Relaxed surfaces of In3Al5O12 (Ia-3d)

Miller indices refer to the conventional cell with roughly a = 12.0 Å. A slab's termination, or an adsorbate's site, needn't be the most stable one. Unless it was free, the lattice is the bulk crystal's, which may come from another functional.

A (100) slab with AlIn7O14 beyond the crystal's formula (76 Al, 52 In and 194 O atoms, net moment 4 μB), relaxed in r2SCAN:
322
Lattice="16.7353 0 0 0 16.7353 0 0 0 26.7618" pbc="T T F"
O 3.584 0.436 7.132
O 8.732 1.274 7.46
O 9.834 8.576 7.473
In 10.479 2.244 7.639
O 12.152 3.441 7.635
O 0.493 9.054 7.561
O 3.729 11.635 7.617
O 12.019 12.007 7.606
In 2.285 2.001 7.702
In 2.05 10.418 7.682
In 10.706 10.378 7.676
O 0.709 0.462 7.805
O 3.44 3.788 7.763
O 14.004 9.327 8.341
O 5.747 1.156 8.383
O 15.327 3.27 8.363
O 9.516 5.662 8.446
O 3.156 6.931 8.398
O 6.846 11.425 8.369
O 1.001 14.07 8.378
O 11.463 15.215 8.356
O 4.702 14.996 8.528
O 14.17 15.861 8.494
O 6.719 4.814 8.63
Al 15.765 9.386 8.6
Al 11.567 13.445 8.629
Al 7.501 1.202 8.745
Al 13.589 3.1 8.67
O 16.116 5.988 8.685
O 13.189 6.587 8.685
O 5.879 7.729 8.688
O 7.591 14.16 8.742
Al 3.163 5.201 8.823
Al 9.609 7.41 8.799
Al 5.105 11.47 8.758
O 14.96 13.372 8.756
Al 4.25 0.013 8.899
O 15.869 11.106 8.881
O 9.867 13.224 8.871
Al 0.98 15.779 8.86
In 15.822 1.233 9.017
O 13.646 1.338 8.995
In 5.308 3.188 9.017
In 1.073 7.302 9.035
In 13.729 11.501 8.966
Al 8.225 12.465 9.047
In 3.083 13.696 8.97
In 9.366 15.356 9.001
Al 12.545 16.561 9.03
Al 16.653 4.316 9.138
In 11.564 5.234 9.086
In 7.172 9.401 9.123
Al 16.661 12.73 9.07
O 11.06 0.882 9.186
Al 8.38 4.337 9.188
Al 4.206 8.249 9.179
Al 12.718 8.28 9.19
O 9.182 10.775 9.179
O 0.876 2.672 9.288
O 1.586 11.762 9.275
O 10.007 3.372 9.399
O 2.564 9.207 9.357
O 3.422 1.654 9.491
O 1.559 5.141 9.542
O 11.793 9.937 9.451
O 5.03 9.909 9.564
O 2.574 15.886 9.606
O 7.528 2.694 9.699
O 11.1 7.435 9.767
O 7.942 16.65 9.885
O 8.338 7.838 9.963
O 16.168 8.402 10.024
O 4.805 12.695 10.003
O 12.595 13.174 10.045
O 13.214 4.136 10.068
O 4.368 4.914 10.099
In 6.114 14.656 10.108
O 16.471 16.092 10.108
In 6.286 6.257 10.197
In 14.674 6.3 10.228
Al 10.567 2.035 10.435
Al 10.407 10.448 10.443
In 14.643 14.692 10.352
Al 2.097 2.177 10.486
Al 2.058 10.517 10.453
O 4.963 16.504 10.635
O 16.042 4.417 10.842
O 8.151 4.994 10.841
O 13.435 8.121 10.822
O 7.91 12.585 10.811
O 16.526 13.152 10.829
O 12.796 16.089 10.772
O 4.376 7.688 10.87
O 13.709 11.075 11.206
O 2.663 13.581 11.216
O 9.911 15.493 11.177
O 15.636 1.505 11.281
O 5.201 2.716 11.274
O 11.083 5.086 11.328
O 1.487 7.362 11.31
O 7.275 9.811 11.328
O 10.801 11.779 11.525
O 1.58 0.944 11.619
O 9.386 1.506 11.582
O 11.866 2.356 11.577
O 2.488 3.464 11.588
O 9.976 9.267 11.636
O 0.767 10.166 11.573
O 3.342 10.893 11.575
Al 5.27 1.041 11.794
Al 16.709 8.436 11.848
Al 12.544 12.542 11.804
Al 4.169 12.592 11.811
In 3.127 15.746 11.806
Al 8.406 16.677 11.756
Al 16.711 0.009 11.943
In 7.27 3.21 11.898
Al 12.601 4.091 11.882
Al 4.192 4.227 11.892
In 1.044 5.248 11.939
In 11.589 7.252 11.945
Al 8.387 8.318 11.873
In 5.174 9.429 11.922
Al 13.656 9.439 11.924
Al 1.066 13.629 11.941
Al 11.526 15.612 11.899
Al 15.675 3.132 11.969
Al 9.458 5.206 11.968
Al 3.105 7.34 11.999
Al 7.342 11.435 11.971
In 13.613 0.971 12.149
O 6.767 7.449 12.149
In 15.683 11.602 12.113
In 9.361 13.539 12.055
O 7.519 15.039 12.069
O 13.372 5.783 12.218
O 15.844 6.796 12.186
O 4.976 14.249 12.155
O 5.834 4.986 12.285
O 14.195 13.429 12.257
O 15.042 15.93 12.328
O 6.939 1.006 12.373
O 9.448 6.87 12.508
O 5.671 11.607 12.462
O 1.041 15.289 12.48
O 14.06 3.119 12.62
O 3.187 5.705 12.599
O 15.263 9.462 12.619
O 11.565 13.993 12.563
O 4.039 0.642 12.992
O 12.389 8.991 13.047
O 0.216 3.459 13.112
O 9.062 3.893 13.073
O 3.46 8.616 13.143
O 11.881 0.031 13.16
O 8.518 11.751 13.229
O 0.709 12.436 13.172
Al 6.281 14.65 13.272
In 10.46 2.012 13.381
In 2.092 2.157 13.381
Al 6.293 6.278 13.387
Al 14.626 6.278 13.375
In 10.46 10.433 13.381
In 2.092 10.5 13.381
O 12.401 11.751 13.533
Al 14.638 14.65 13.49
O 9.038 0.031 13.602
O 3.968 3.459 13.65
O 0.724 8.616 13.619
O 3.475 12.436 13.59
O 11.857 3.893 13.689
O 8.53 8.991 13.715
O 0.145 0.642 13.77
O 6.86 3.119 14.142
O 5.656 9.462 14.142
O 0.997 5.705 14.163
O 9.354 13.993 14.199
O 11.471 6.87 14.254
O 15.248 11.607 14.3
O 3.143 15.289 14.282
O 13.98 1.006 14.388
O 5.877 15.93 14.434
O 15.085 4.986 14.477
O 7.547 5.783 14.543
O 6.724 13.429 14.505
In 7.306 0.971 14.612
O 5.075 6.796 14.576
O 14.152 7.449 14.613
In 5.236 11.602 14.649
O 15.944 14.249 14.607
In 11.558 13.539 14.706
O 13.401 15.039 14.693
Al 4.208 0.009 14.819
Al 5.245 3.132 14.792
In 3.14 5.248 14.823
Al 11.462 5.206 14.794
Al 1.079 7.34 14.763
In 9.331 7.252 14.817
Al 7.263 9.439 14.838
In 15.745 9.429 14.84
Al 13.577 11.435 14.791
Al 3.117 13.629 14.821
In 13.649 3.21 14.864
Al 8.318 4.091 14.88
Al 16.727 4.227 14.87
Al 12.532 8.318 14.889
Al 4.21 8.436 14.914
Al 9.393 15.612 14.863
Al 15.65 1.041 14.968
Al 8.375 12.542 14.958
Al 0.015 12.592 14.95
In 1.057 15.746 14.955
Al 12.514 16.677 15.006
O 2.604 0.944 15.143
O 10.943 9.267 15.126
O 11.534 1.506 15.18
O 9.053 2.356 15.185
O 1.696 3.464 15.174
O 3.417 10.166 15.189
O 0.842 10.893 15.186
O 10.118 11.779 15.237
O 9.836 5.086 15.434
O 13.644 9.811 15.434
O 5.283 1.505 15.48
O 15.718 2.716 15.488
O 2.697 7.362 15.452
O 1.52 13.581 15.546
O 7.21 11.075 15.556
O 11.008 15.493 15.584
O 4.877 4.417 15.92
O 12.768 4.994 15.92
O 16.543 7.688 15.892
O 7.484 8.121 15.94
O 4.393 13.152 15.933
O 13.01 12.585 15.95
O 8.123 16.089 15.99
O 15.956 16.504 16.127
Al 10.352 2.035 16.327
Al 2.087 2.177 16.276
Al 10.512 10.448 16.319
Al 2.126 10.517 16.309
In 6.276 14.692 16.41
In 6.245 6.3 16.534
In 14.633 6.257 16.565
O 7.706 4.136 16.694
O 16.551 4.914 16.663
O 4.751 8.402 16.738
O 8.324 13.174 16.717
In 14.805 14.656 16.654
O 4.449 16.092 16.654
O 12.581 7.838 16.799
O 16.114 12.695 16.758
O 12.977 16.65 16.877
O 9.819 7.435 16.995
O 13.391 2.694 17.062
O 2.625 5.141 17.22
O 15.89 9.909 17.198
O 1.61 15.886 17.156
O 0.762 1.654 17.271
O 9.127 9.937 17.31
O 10.912 3.372 17.363
O 1.62 9.207 17.405
O 3.308 2.672 17.474
O 2.598 11.762 17.487
O 9.859 0.882 17.576
Al 4.266 4.316 17.624
Al 12.539 4.337 17.574
Al 16.714 8.249 17.583
Al 8.201 8.28 17.572
In 13.748 9.401 17.639
O 11.738 10.775 17.583
In 5.097 1.233 17.745
In 15.611 3.188 17.745
In 9.356 5.234 17.676
In 3.111 7.302 17.727
Al 12.694 12.465 17.714
Al 4.258 12.73 17.692
Al 8.374 16.561 17.732
O 7.274 1.338 17.767
In 7.19 11.501 17.796
In 1.101 13.696 17.792
In 11.553 15.356 17.761
Al 16.669 0.013 17.863
Al 1.02 5.201 17.939
O 5.05 11.106 17.881
O 11.052 13.224 17.891
Al 3.203 15.779 17.902
Al 13.418 1.202 18.017
Al 11.31 7.41 17.962
Al 15.814 11.47 18.004
O 5.959 13.372 18.006
O 13.328 14.16 18.02
Al 7.33 3.1 18.092
O 14.2 4.814 18.132
O 4.804 5.988 18.077
O 7.73 6.587 18.076
O 15.04 7.729 18.074
Al 9.352 13.445 18.133
Al 5.155 9.386 18.162
O 16.217 14.996 18.233
O 11.403 5.662 18.316
O 6.749 15.861 18.268
O 15.172 1.156 18.379
O 5.592 3.27 18.399
O 1.028 6.931 18.364
O 6.915 9.327 18.421
O 14.073 11.425 18.393
O 3.183 14.07 18.384
O 9.456 15.215 18.406
O 3.475 0.462 18.956
O 0.744 3.788 18.999
In 1.898 2.001 19.06
In 10.44 2.244 19.123
O 8.767 3.441 19.127
In 2.133 10.418 19.08
In 10.214 10.378 19.086
O 0.455 11.635 19.145
O 3.691 9.054 19.201
O 8.9 12.007 19.156
O 12.187 1.274 19.302
O 11.085 8.576 19.289
O 0.599 0.436 19.63

A (100) slab (40 Al, 24 In and 96 O atoms), relaxed in r2SCAN with the first 68 atoms held:
160
Lattice="11.8337 0 0 0 11.8337 0 0 0 26.1737" pbc="T T F"
O 10.06 0.34 10.991
O 1.773 5.577 10.991
O 7.69 6.257 10.991
O 4.144 11.494 10.991
O 0.617 1.773 11.268
O 11.217 4.144 11.268
O 5.3 7.69 11.268
O 6.534 10.06 11.268
Al 0 0 11.608
Al 5.917 0 11.608
In 2.958 1.479 11.608
Al 8.875 1.479 11.608
Al 2.958 4.438 11.608
In 8.875 4.438 11.608
Al 0 5.917 11.608
Al 5.917 5.917 11.608
In 2.958 7.396 11.608
Al 8.875 7.396 11.608
Al 2.958 10.354 11.608
In 8.875 10.354 11.608
O 5.3 1.773 11.948
O 6.534 4.144 11.948
O 0.617 7.69 11.948
O 11.217 10.06 11.948
O 7.69 0.34 12.225
O 4.144 5.577 12.225
O 10.06 6.257 12.225
O 1.773 11.494 12.225
O 9.492 2.618 12.793
O 2.341 3.298 12.793
O 8.258 8.535 12.793
O 3.575 9.215 12.793
In 0 2.958 13.087
Al 5.917 2.958 13.087
Al 0 8.875 13.087
In 5.917 8.875 13.087
O 11.494 0.617 13.381
O 0.34 5.3 13.381
O 6.257 6.534 13.381
O 5.577 11.217 13.381
O 3.298 1.185 13.949
O 8.535 4.732 13.949
O 2.618 7.102 13.949
O 9.215 10.649 13.949
O 7.102 2.341 14.226
O 4.732 3.575 14.226
O 10.649 8.258 14.226
O 1.185 9.492 14.226
In 1.479 0 14.566
Al 4.438 0 14.566
In 7.396 0 14.566
Al 10.354 0 14.566
Al 2.958 2.958 14.566
Al 8.875 2.958 14.566
Al 1.479 5.917 14.566
In 4.438 5.917 14.566
Al 7.396 5.917 14.566
In 10.354 5.917 14.566
Al 2.958 8.875 14.566
Al 8.875 8.875 14.566
O 1.185 2.341 14.906
O 10.649 3.575 14.906
O 4.732 8.258 14.906
O 7.102 9.492 14.906
O 9.215 1.185 15.183
O 2.618 4.732 15.183
O 8.535 7.102 15.183
O 3.298 10.649 15.183
O 6.227 1.132 7.018
O 5.607 4.784 7.018
Al 5.917 2.958 7.27
O 0.265 0.896 7.402
In 0 2.958 7.411
O 11.568 5.021 7.402
O 9.216 7.125 7.996
O 2.618 10.626 7.996
O 8.818 1.237 8.088
O 3.016 4.68 8.088
Al 7.3 0.323 8.19
Al 4.534 5.594 8.19
O 4.612 2.575 8.355
O 7.221 3.342 8.355
O 1.358 8.119 8.379
O 10.476 9.632 8.379
Al 1.456 0.029 8.463
Al 10.377 5.887 8.463
O 3.744 7.169 8.495
O 8.089 10.581 8.495
In 1.541 6.061 8.623
In 10.292 11.689 8.623
Al 3.041 8.9 8.654
Al 8.793 8.85 8.654
In 7.43 5.994 8.751
In 4.403 11.756 8.751
Al 8.844 2.894 8.865
Al 2.989 3.023 8.865
O 7.1 8.099 8.961
O 4.733 9.651 8.961
O 2.649 1.189 9.111
O 10.596 2.559 9.054
O 1.238 3.358 9.054
O 9.185 4.728 9.111
O 6.258 0.603 9.703
O 5.576 5.314 9.703
O 11.458 6.474 9.756
In 0 8.875 9.839
O 0.375 11.277 9.756
Al 5.917 8.875 9.994
In 5.917 2.958 10.121
Al 0 2.958 10.185
O 9.36 8.625 10.428
O 2.474 9.126 10.428
O 8.233 2.653 10.529
O 3.6 3.264 10.529
O 5.688 0.473 15.696
O 6.145 5.444 15.696
O 0.348 6.697 15.749
O 11.486 11.054 15.749
In 0 8.875 15.935
Al 5.917 8.875 16.02
In 5.917 2.958 16.208
O 3.629 2.455 16.257
Al 0 2.958 16.252
O 8.205 3.462 16.257
O 2.485 8.532 16.374
O 9.349 9.219 16.374
O 1.807 0.363 16.983
O 10.026 5.554 16.983
O 11.187 1.491 17.156
O 0.647 4.426 17.156
O 6.221 7.592 17.201
O 5.613 10.158 17.201
Al 6.007 0.144 17.435
Al 5.827 5.772 17.435
Al 11.745 6.068 17.425
In 8.686 7.325 17.399
In 3.147 10.425 17.399
Al 0.089 11.682 17.425
In 8.804 1.648 17.546
In 3.03 4.269 17.546
O 3.866 6.262 17.511
O 7.968 11.489 17.511
Al 3.056 1.499 17.65
Al 8.778 4.418 17.65
O 6.645 1.74 17.753
O 5.188 4.177 17.753
Al 2.838 7.615 17.872
Al 8.995 10.135 17.872
O 10.773 7.697 17.952
O 1.061 10.054 17.952
O 4.265 0.251 18.087
O 7.569 5.666 18.087
O 1.197 7.307 18.512
O 10.636 10.443 18.512
O 2.499 2.709 18.717
O 9.335 3.208 18.717
Al 0 8.875 18.655
O 3.84 8.803 18.835
In 5.917 8.875 18.833
O 7.994 8.947 18.835

A (110) slab (40 Al, 24 In and 96 O atoms), relaxed in r2SCAN with the first 76 atoms held:
160
Lattice="10.2483 0 0 -3.4161 9.6621 0 0 0 31.0753" pbc="T T F"
O 7.303 4.254 11.55
O 4.653 5.408 11.55
O 0.844 0.855 12.03
O 0.864 8.808 12.03
O 3.284 1.717 12.171
O -1.576 7.945 12.171
Al 9.394 0.604 12.4
O 8.408 2.057 12.367
In -0.854 4.227 12.4
In 2.562 5.435 12.4
O 3.548 7.606 12.367
Al 2.562 9.058 12.4
O 1.237 3.504 12.848
O 0.471 6.158 12.848
O 5.968 2.61 13.044
O 5.988 7.052 13.044
In 2.562 0 13.446
Al 4.27 2.416 13.446
In 5.978 4.831 13.446
Al -2.562 7.247 13.446
O 3.887 4.081 13.847
O 8.069 5.581 13.847
O 9.064 0.081 14.043
O 2.892 9.581 14.043
In 7.686 1.812 14.492
Al 0.854 3.019 14.492
O -0.844 3.465 14.524
O 2.552 6.198 14.524
Al 0.854 6.643 14.492
In 4.27 7.85 14.492
O 3.94 1.253 14.72
O -2.232 8.409 14.72
O 1.184 1.335 14.861
O 0.524 8.327 14.861
O 6.964 3.774 15.342
O 4.992 5.888 15.342
Al 0 0 15.538
Al 5.124 0 15.538
Al -1.708 4.831 15.538
Al 3.416 4.831 15.538
O 1.84 3.774 15.734
O -0.132 5.888 15.734
O 6.308 1.335 16.214
O 5.648 8.327 16.214
O 9.064 1.253 16.355
O 2.892 8.409 16.355
In 2.562 1.812 16.584
Al 5.978 3.019 16.584
O 4.28 3.465 16.551
O 7.676 6.198 16.551
Al 5.978 6.643 16.584
In -0.854 7.85 16.584
O 3.94 0.081 17.032
O -2.232 9.581 17.032
O -1.237 4.081 17.228
O 2.945 5.581 17.228
In 7.686 0 17.63
Al -0.854 2.416 17.63
In 0.854 4.831 17.63
Al 2.562 7.247 17.63
O 0.844 2.61 18.031
O 0.864 7.052 18.031
O 6.361 3.504 18.227
O 5.595 6.158 18.227
Al 4.27 0.604 18.676
O 3.284 2.057 18.708
In 4.27 4.227 18.676
In 7.686 5.435 18.676
O -1.576 7.606 18.708
Al -2.562 9.058 18.676
O 8.408 1.717 18.904
O 3.548 7.945 18.904
O 5.968 0.855 19.045
O 5.988 8.808 19.045
O 2.179 4.254 19.526
O -0.471 5.408 19.526
O 6.297 7.894 7.177
O -0.807 6.954 7.285
O -1.303 9.632 7.435
Al -3.02 9.246 7.502
O 7.165 0.915 7.574
O 1.999 3.015 7.639
O -0.869 3.367 7.827
In -0.362 5.234 8.138
Al -0.185 8.298 8.128
Al 2.673 1.553 8.151
O 1.746 5.765 8.226
O 4.397 1.624 8.342
In 6.377 2.632 8.33
In 5.629 6.397 8.332
Al 2.561 4.292 8.598
O 1.49 8.572 8.641
O 4.295 4.778 8.653
O 6.972 4.754 8.68
O 9.982 0.56 8.791
Al -0.692 2.355 9.2
Al 2.286 7.135 9.225
In 4.284 9.653 9.295
O 4.056 7.513 9.476
O -0.714 8.217 9.822
O 2.231 1.208 9.87
O 7.918 2.135 9.85
Al 7.595 5.384 10.241
In 4.316 0.676 10.312
Al 4.44 4.171 10.334
O 6.607 6.883 10.269
O 5.431 2.784 10.402
O 2.706 3.84 10.425
O -0.942 5.678 10.506
In -2.493 9.032 10.479
O 0.167 3 10.553
O 1.663 6.61 10.744
O 6.367 0.513 11.098
O 5.584 9.066 11.151
Al 1.708 2.409 11.273
Al 0.007 7.189 11.302
Al 6.915 2.407 11.389
Al 5.099 7.258 11.39
Al 1.791 2.407 19.687
Al -0.025 7.258 19.685
Al 6.832 2.409 19.802
Al 5.131 7.189 19.774
O 0.46 9.066 19.924
O 1.243 0.513 19.978
O 6.787 6.61 20.331
O 5.291 3 20.522
O 4.182 5.678 20.569
In 2.631 9.032 20.596
O 0.307 2.784 20.674
O 7.83 3.84 20.65
Al -0.684 4.171 20.741
In 9.44 0.676 20.763
Al 2.471 5.384 20.835
O 1.483 6.883 20.806
O 7.355 1.208 21.206
O 2.794 2.135 21.225
O 4.41 8.217 21.254
O -1.068 7.513 21.6
In -0.84 9.653 21.78
Al 4.432 2.355 21.875
Al 7.41 7.135 21.85
O 4.858 0.56 22.284
O -0.829 4.778 22.423
O 1.848 4.754 22.395
O 6.614 8.572 22.434
Al 7.685 4.292 22.478
O 9.522 1.624 22.733
In 1.253 2.632 22.745
In 0.505 6.397 22.743
O 6.87 5.765 22.85
Al 7.797 1.553 22.924
In 4.762 5.234 22.937
Al 4.939 8.298 22.947
O 4.255 3.367 23.248
O 7.124 3.015 23.437
O 2.04 0.915 23.501
Al 2.105 9.246 23.574
O 3.821 9.632 23.64
O 4.317 6.954 23.79
O 1.173 7.894 23.898

A (100) slab (40 Al, 24 In and 96 O atoms), relaxed in r2SCAN with the first 72 atoms held:
160
Lattice="11.8337 0 0 0 11.8337 0 0 0 27.3129" pbc="T T F"
O 11.217 1.773 11.268
O 0.617 4.144 11.268
O 6.534 7.69 11.268
O 5.3 10.06 11.268
Al 0 0 11.608
Al 5.917 0 11.608
Al 2.958 1.479 11.608
In 8.875 1.479 11.608
In 2.958 4.438 11.608
Al 8.875 4.438 11.608
Al 0 5.917 11.608
Al 5.917 5.917 11.608
Al 2.958 7.396 11.608
In 8.875 7.396 11.608
In 2.958 10.354 11.608
Al 8.875 10.354 11.608
O 6.534 1.773 11.948
O 5.3 4.144 11.948
O 11.217 7.69 11.948
O 0.617 10.06 11.948
O 4.144 0.34 12.225
O 7.69 5.577 12.225
O 1.773 6.257 12.225
O 10.06 11.494 12.225
O 2.341 2.618 12.793
O 9.492 3.298 12.793
O 3.575 8.535 12.793
O 8.258 9.215 12.793
In 0 2.958 13.087
Al 5.917 2.958 13.087
Al 0 8.875 13.087
In 5.917 8.875 13.087
O 0.34 0.617 13.381
O 11.494 5.3 13.381
O 5.577 6.534 13.381
O 6.257 11.217 13.381
O 8.535 1.185 13.949
O 3.298 4.732 13.949
O 9.215 7.102 13.949
O 2.618 10.649 13.949
O 4.732 2.341 14.226
O 7.102 3.575 14.226
O 1.185 8.258 14.226
O 10.649 9.492 14.226
Al 1.479 0 14.566
In 4.438 0 14.566
Al 7.396 0 14.566
In 10.354 0 14.566
Al 2.958 2.958 14.566
Al 8.875 2.958 14.566
In 1.479 5.917 14.566
Al 4.438 5.917 14.566
In 7.396 5.917 14.566
Al 10.354 5.917 14.566
Al 2.958 8.875 14.566
Al 8.875 8.875 14.566
O 10.649 2.341 14.906
O 1.185 3.575 14.906
O 7.102 8.258 14.906
O 4.732 9.492 14.906
O 2.618 1.185 15.183
O 9.215 4.732 15.183
O 3.298 7.102 15.183
O 8.535 10.649 15.183
O 6.257 0.617 15.751
O 5.577 5.3 15.751
O 11.494 6.534 15.751
O 0.34 11.217 15.751
Al 0 2.958 16.045
In 5.917 2.958 16.045
In 0 8.875 16.045
Al 5.917 8.875 16.045
In 0 2.958 6.552
O 11.681 0.522 7.317
O 0.153 5.395 7.317
O 6.026 6.108 7.298
O 5.808 11.643 7.298
O 3.33 1.435 7.988
O 8.503 4.482 7.988
O 2.556 7.307 8.016
O 9.278 10.443 8.016
Al 4.481 0.144 8.328
Al 7.352 5.773 8.328
Al 1.453 5.957 8.341
Al 10.381 11.793 8.341
O 9.007 1.229 8.548
O 2.826 4.688 8.548
In 4.465 6.208 8.546
In 7.369 11.543 8.546
In 1.411 0.227 8.644
In 10.423 5.69 8.644
O 8.693 7.1 8.595
O 3.141 10.651 8.595
Al 2.836 2.918 8.768
Al 8.997 2.998 8.768
Al 3.076 8.836 8.772
Al 8.758 8.915 8.772
O 1.196 2.412 9.005
O 10.638 3.505 9.005
O 4.706 8.288 9.031
O 7.128 9.462 9.031
O 5.466 0.658 9.813
O 6.367 5.259 9.813
O 0.455 6.298 9.792
O 11.379 11.453 9.792
In 0 8.875 9.913
Al 0 2.958 10.119
Al 5.917 8.875 10.088
In 5.917 2.958 10.18
O 3.555 2.743 10.413
O 8.279 3.174 10.413
O 2.442 8.651 10.435
O 9.392 9.099 10.435
O 1.836 0.323 10.901
O 9.998 5.594 10.901
O 4.095 6.208 10.91
O 7.739 11.542 10.91
O 8.262 2.594 16.353
O 3.571 3.322 16.353
O 9.466 8.51 16.495
O 2.368 9.24 16.495
O 0.74 1.771 17.059
O 11.094 4.146 17.059
O 5.484 7.612 17.122
O 6.35 10.139 17.122
O 10.128 0.564 17.246
O 1.705 5.353 17.246
Al 5.927 0.032 17.436
Al 0.086 0.086 17.43
Al 11.748 5.831 17.43
Al 5.907 5.885 17.436
O 7.729 6.29 17.443
O 4.105 11.461 17.443
In 2.885 1.419 17.526
In 8.948 4.498 17.526
In 2.858 7.434 17.64
In 8.976 10.317 17.64
Al 8.698 1.485 17.699
Al 3.136 4.432 17.699
O 0.604 7.55 17.818
O 11.23 10.2 17.818
O 5.507 1.733 17.859
O 6.327 4.184 17.859
O 7.666 0.134 18.12
O 4.168 5.783 18.12
Al 9.104 7.518 18.15
Al 2.73 10.233 18.15
O 10.154 6.069 18.24
O 1.679 11.681 18.24
In 5.917 8.875 18.811
O 7.901 8.759 18.857
Al 0 8.875 18.917
O 3.932 8.991 18.857
O 8.623 2.806 18.952
Al 5.917 2.958 19.038
O 3.211 3.111 18.952
O 10.253 8.334 19.321
O 1.581 9.416 19.321
O 7.474 2.678 19.885
O 4.36 3.239 19.885
